Relaxed structures: Rh(001) on SrO(110) (rock salt structure)

The metal film is strained to fit the substrate, and the learned potential PET-MAD placed it. DFT then relaxed the substrate's upper half and the film's two nearest planes, with the rest of the film rigid.

The substrate's slab alone (15 O and 15 Sr atoms), relaxed in r2SCAN+rVV10:
30
Lattice="0 5.1403 0 -10.9042 0 0 0 0 26.2301" pbc="T T F"
Sr -7.271 5.14 5.5
Sr -3.636 5.14 5.5
Sr -0.001 5.14 5.5
O -7.27 2.57 5.587
O -3.635 2.57 5.587
O -0.001 2.57 5.587
O -9.088 0 7.137
O -5.453 0 7.137
O -1.819 0 7.137
Sr -9.088 2.57 7.178
Sr -5.453 2.57 7.178
Sr -1.818 2.57 7.178
Sr -7.269 0 9.046
Sr -3.635 0 9.046
Sr 0 0 9.046
O -7.269 2.57 9.046
O -3.635 2.57 9.046
O 0 2.57 9.046
Sr -9.087 2.571 10.914
Sr -5.452 2.571 10.914
Sr -1.818 2.571 10.914
O -9.088 0.001 10.954
O -5.453 0.001 10.954
O -1.818 0.001 10.954
O -7.27 2.572 12.504
O -3.635 2.572 12.504
O -0.001 2.572 12.504
Sr -7.27 0.003 12.591
Sr -3.635 0.003 12.591
Sr -0.001 0.003 12.591

The strained film alone (32 Rh atoms), relaxed in r2SCAN+rVV10:
32
Lattice="0 5.1403 0 -10.9042 0 0 0 0 26.2301" pbc="T T F"
Rh -9.312 1.833 14.772
Rh -6.587 1.833 14.772
Rh -3.86 1.833 14.772
Rh -1.134 1.833 14.772
Rh -9.312 4.403 14.772
Rh -6.587 4.403 14.772
Rh -3.86 4.403 14.772
Rh -1.134 4.403 14.772
Rh -10.679 0.548 16.633
Rh -7.953 0.548 16.633
Rh -5.227 0.548 16.633
Rh -2.501 0.548 16.633
Rh -10.679 3.118 16.633
Rh -7.953 3.118 16.633
Rh -5.227 3.118 16.633
Rh -2.501 3.118 16.633
Rh -9.318 1.833 18.545
Rh -6.592 1.833 18.545
Rh -3.866 1.833 18.545
Rh -1.14 1.833 18.545
Rh -9.318 4.403 18.545
Rh -6.592 4.403 18.545
Rh -3.866 4.403 18.545
Rh -1.14 4.403 18.545
Rh -10.681 0.548 20.439
Rh -7.955 0.548 20.439
Rh -5.229 0.548 20.439
Rh -2.503 0.548 20.439
Rh -10.681 3.118 20.439
Rh -7.955 3.118 20.439
Rh -5.229 3.118 20.439
Rh -2.503 3.118 20.439
